Relaxed surfaces of Ca2V3O8 (C2/m)

Miller indices refer to the conventional cell with roughly a = 11.2 Å, b = 6.2 Å, c = 4.9 Å, beta = 111.1°. A slab's termination, or an adsorbate's site, needn't be the most stable one. Unless it was free, the lattice is the bulk crystal's, which may come from another functional.

A (31-1) slab with H2O added as an adsorbate (Ca6H2O25V9, net moment 9 μB), relaxed in r2SCAN+U with the first 13 atoms held:
42
Lattice="6.6817 0 0 0.7862 7.8374 0 0 0 23.127" pbc="T T F"
O 1.875 0.349 6.336
O 4.712 1.032 6.257
O 1.878 3.017 6.708
V 3.172 1.643 6.77
O 4.316 3.527 7.082
Ca 6.414 2.399 7.231
Ca 6.029 6.944 7.443
V 2.893 4.425 7.493
O 1.424 5.672 7.558
O 3.929 6.102 7.94
V 2.577 7.377 7.938
O 0.173 0.469 8.402
O 3.073 0.892 8.457
O 6.605 3.544 9.202
O 2.665 4.151 9.307
V 0.996 5.027 9.598
O 6.363 6.294 9.704
O 2.174 6.718 10.005
V 6.675 0.003 10.319
Ca 3.287 2.175 10.308
Ca 4.181 5.77 10.404
O 5.312 1.176 10.653
O 1.171 1.548 10.895
V 6.565 2.827 10.942
O 4.887 3.725 11.188
O 0.926 4.306 11.338
O 4.386 7.37 12.161
O 7.374 7.437 12.258
O 3.284 4.98 12.795
V 5.057 0.667 12.856
O 6.187 2.281 12.945
O 3.598 2.11 13.009
V 4.597 3.614 12.983
Ca 1.542 0.988 13.123
Ca 1.064 5.468 13.303
V 4.223 6.37 13.705
O 5.468 4.881 13.965
O 5.708 7.65 14.311
O 2.884 7.002 14.536
O 1.333 5.111 15.693
H 1.902 5.902 15.753
H 7.181 5.329 16.122

A (31-1) slab with H2O added as an adsorbate (Ca6H2O25V9, net moment 9 μB), relaxed in r2SCAN+U with the first 13 atoms held:
42
Lattice="6.6817 0 0 0.7862 7.8374 0 0 0 23.127" pbc="T T F"
O 1.875 0.349 6.336
O 4.712 1.032 6.257
O 1.878 3.017 6.708
V 3.172 1.643 6.77
O 4.316 3.527 7.082
Ca 6.414 2.399 7.231
Ca 6.029 6.944 7.443
V 2.893 4.425 7.493
O 1.424 5.672 7.558
O 3.929 6.102 7.94
V 2.577 7.377 7.938
O 0.173 0.469 8.402
O 3.073 0.892 8.457
O 6.62 3.543 9.195
O 2.663 4.153 9.306
V 0.994 5.031 9.593
O 6.363 6.296 9.701
O 2.171 6.717 10.01
V 6.677 0.007 10.318
Ca 3.275 2.173 10.31
Ca 4.179 5.774 10.401
O 5.3 1.164 10.653
O 1.162 1.547 10.896
V 6.569 2.827 10.939
O 4.884 3.722 11.157
O 0.912 4.317 11.342
O 4.369 7.366 12.171
O 7.363 7.444 12.27
V 5.036 0.675 12.833
O 3.291 4.964 12.768
O 6.165 2.289 12.914
O 3.589 2.125 12.982
V 4.611 3.612 12.951
Ca 1.524 1.012 13.185
Ca 1.094 5.502 13.283
V 4.223 6.344 13.703
O 5.508 4.887 13.922
O 5.672 7.703 14.323
O 2.838 6.854 14.532
H 6.412 0.964 15.445
O 0.679 1.163 15.478
H 1.1 0.332 15.744

A (31-1) slab with H2O added as an adsorbate (Ca6H2O25V9, net moment 9 μB), relaxed in r2SCAN+U with the first 13 atoms held:
42
Lattice="6.6817 0 0 0.7862 7.8374 0 0 0 23.127" pbc="T T F"
O 1.875 0.349 6.336
O 4.712 1.032 6.257
O 1.878 3.017 6.708
V 3.172 1.643 6.77
O 4.316 3.527 7.082
Ca 6.414 2.399 7.231
Ca 6.029 6.944 7.443
V 2.893 4.425 7.493
O 1.424 5.672 7.558
O 3.929 6.102 7.94
V 2.577 7.377 7.938
O 0.173 0.469 8.402
O 3.073 0.892 8.457
O 6.631 3.538 9.201
O 2.662 4.153 9.308
V 1 5.039 9.604
O 6.366 6.299 9.701
O 2.173 6.722 10.005
V 6.676 0.007 10.327
Ca 3.278 2.166 10.303
Ca 4.18 5.772 10.39
O 5.309 1.173 10.653
O 1.162 1.552 10.911
V 6.567 2.835 10.933
O 4.882 3.719 11.15
O 0.896 4.327 11.351
O 4.365 7.367 12.146
O 7.362 7.44 12.271
O 3.272 4.988 12.702
V 5.03 0.648 12.833
O 3.589 2.098 12.928
V 4.537 3.624 12.93
O 6.148 2.287 12.958
Ca 1.564 0.995 13.158
Ca 1.095 5.472 13.345
V 4.192 6.351 13.684
O 5.435 4.859 13.944
H 0.3 2.95 14.119
O 5.642 7.654 14.3
O 2.806 6.908 14.477
O 1.153 3.205 14.597
H 0.941 3.232 15.534

A (31-1) slab with NH3 added as an adsorbate (Ca6H3NO24V9, net moment 9 μB), relaxed in r2SCAN+U with the first 13 atoms held:
43
Lattice="6.6817 0 0 0.7862 7.8374 0 0 0 23.127" pbc="T T F"
O 1.875 0.349 6.336
O 4.712 1.032 6.257
O 1.878 3.017 6.708
V 3.172 1.643 6.77
O 4.316 3.527 7.082
Ca 6.414 2.399 7.231
Ca 6.029 6.944 7.443
V 2.893 4.425 7.493
O 1.424 5.672 7.558
O 3.929 6.102 7.94
V 2.577 7.377 7.938
O 0.173 0.469 8.402
O 3.073 0.892 8.457
O 6.609 3.546 9.202
O 2.665 4.152 9.307
V 0.999 5.032 9.602
O 6.361 6.297 9.703
O 2.171 6.719 10.007
V 6.666 0.005 10.316
Ca 3.289 2.179 10.301
Ca 4.178 5.775 10.41
O 5.314 1.185 10.643
O 1.171 1.55 10.889
V 6.569 2.831 10.938
O 4.894 3.727 11.185
O 0.927 4.311 11.342
O 4.373 7.398 12.161
O 7.354 7.438 12.259
O 3.302 4.999 12.754
V 5.049 0.672 12.863
O 3.591 2.13 13.035
O 6.186 2.285 12.951
V 4.604 3.621 12.981
Ca 1.539 0.975 13.096
Ca 1.095 5.467 13.316
V 4.209 6.376 13.698
O 5.446 4.876 13.996
O 5.693 7.659 14.32
O 2.851 6.979 14.505
N 1.336 4.617 15.684
H 1.771 3.778 16.045
H 7.066 4.647 16.033
H 1.843 5.412 16.06

A (31-1) slab with NH3 added as an adsorbate (Ca6H3NO24V9, net moment 9 μB), relaxed in r2SCAN+U with the first 13 atoms held:
43
Lattice="6.6817 0 0 0.7862 7.8374 0 0 0 23.127" pbc="T T F"
O 1.875 0.349 6.336
O 4.712 1.032 6.257
O 1.878 3.017 6.708
V 3.172 1.643 6.77
O 4.316 3.527 7.082
Ca 6.414 2.399 7.231
Ca 6.029 6.944 7.443
V 2.893 4.425 7.493
O 1.424 5.672 7.558
O 3.929 6.102 7.94
V 2.577 7.377 7.938
O 0.173 0.469 8.402
O 3.073 0.892 8.457
O 6.617 3.542 9.197
O 2.662 4.152 9.306
V 0.994 5.031 9.595
O 6.364 6.297 9.7
O 2.171 6.716 10.01
V 6.678 0.01 10.317
Ca 3.275 2.173 10.309
Ca 4.181 5.771 10.397
O 5.3 1.165 10.651
O 1.163 1.547 10.897
V 6.569 2.824 10.939
O 4.882 3.72 11.159
O 0.911 4.317 11.343
O 4.376 7.359 12.17
O 7.363 7.45 12.267
V 5.037 0.668 12.838
O 3.289 4.957 12.767
O 6.159 2.284 12.915
O 3.593 2.118 12.992
V 4.612 3.609 12.953
Ca 1.533 1.009 13.2
Ca 1.097 5.518 13.27
V 4.215 6.343 13.704
O 5.503 4.87 13.945
O 5.67 7.68 14.321
O 2.824 6.863 14.512
H 6.567 0.906 15.526
N 0.74 1.46 15.562
H 0.472 2.373 15.907
H 1.342 1.023 16.249

A (31-1) slab with NH3 added as an adsorbate (Ca6H3NO24V9, net moment 9 μB), relaxed in r2SCAN+U with the first 13 atoms held:
43
Lattice="6.6817 0 0 0.7862 7.8374 0 0 0 23.127" pbc="T T F"
O 1.875 0.349 6.336
O 4.712 1.032 6.257
O 1.878 3.017 6.708
V 3.172 1.643 6.77
O 4.316 3.527 7.082
Ca 6.414 2.399 7.231
Ca 6.029 6.944 7.443
V 2.893 4.425 7.493
O 1.424 5.672 7.558
O 3.929 6.102 7.94
V 2.577 7.377 7.938
O 0.173 0.469 8.402
O 3.073 0.892 8.457
O 6.615 3.543 9.202
O 2.666 4.154 9.307
V 0.998 5.032 9.6
O 6.361 6.295 9.702
O 2.17 6.717 10.007
V 6.668 0.005 10.315
Ca 3.288 2.179 10.298
Ca 4.178 5.774 10.414
O 5.309 1.176 10.656
O 1.171 1.547 10.885
V 6.57 2.832 10.942
O 4.893 3.719 11.182
O 0.925 4.311 11.343
O 4.367 7.4 12.163
O 7.358 7.434 12.261
O 3.307 4.995 12.744
V 5.055 0.672 12.857
O 3.594 2.133 13.038
O 6.191 2.279 12.95
V 4.602 3.62 12.979
Ca 1.553 0.965 13.088
Ca 1.101 5.464 13.32
V 4.21 6.373 13.701
O 5.45 4.875 13.997
O 5.681 7.659 14.316
O 2.843 6.965 14.503
N 1.312 4.538 15.669
H 7.018 4.559 15.948
H 1.717 3.681 16.024
H 1.792 5.307 16.127
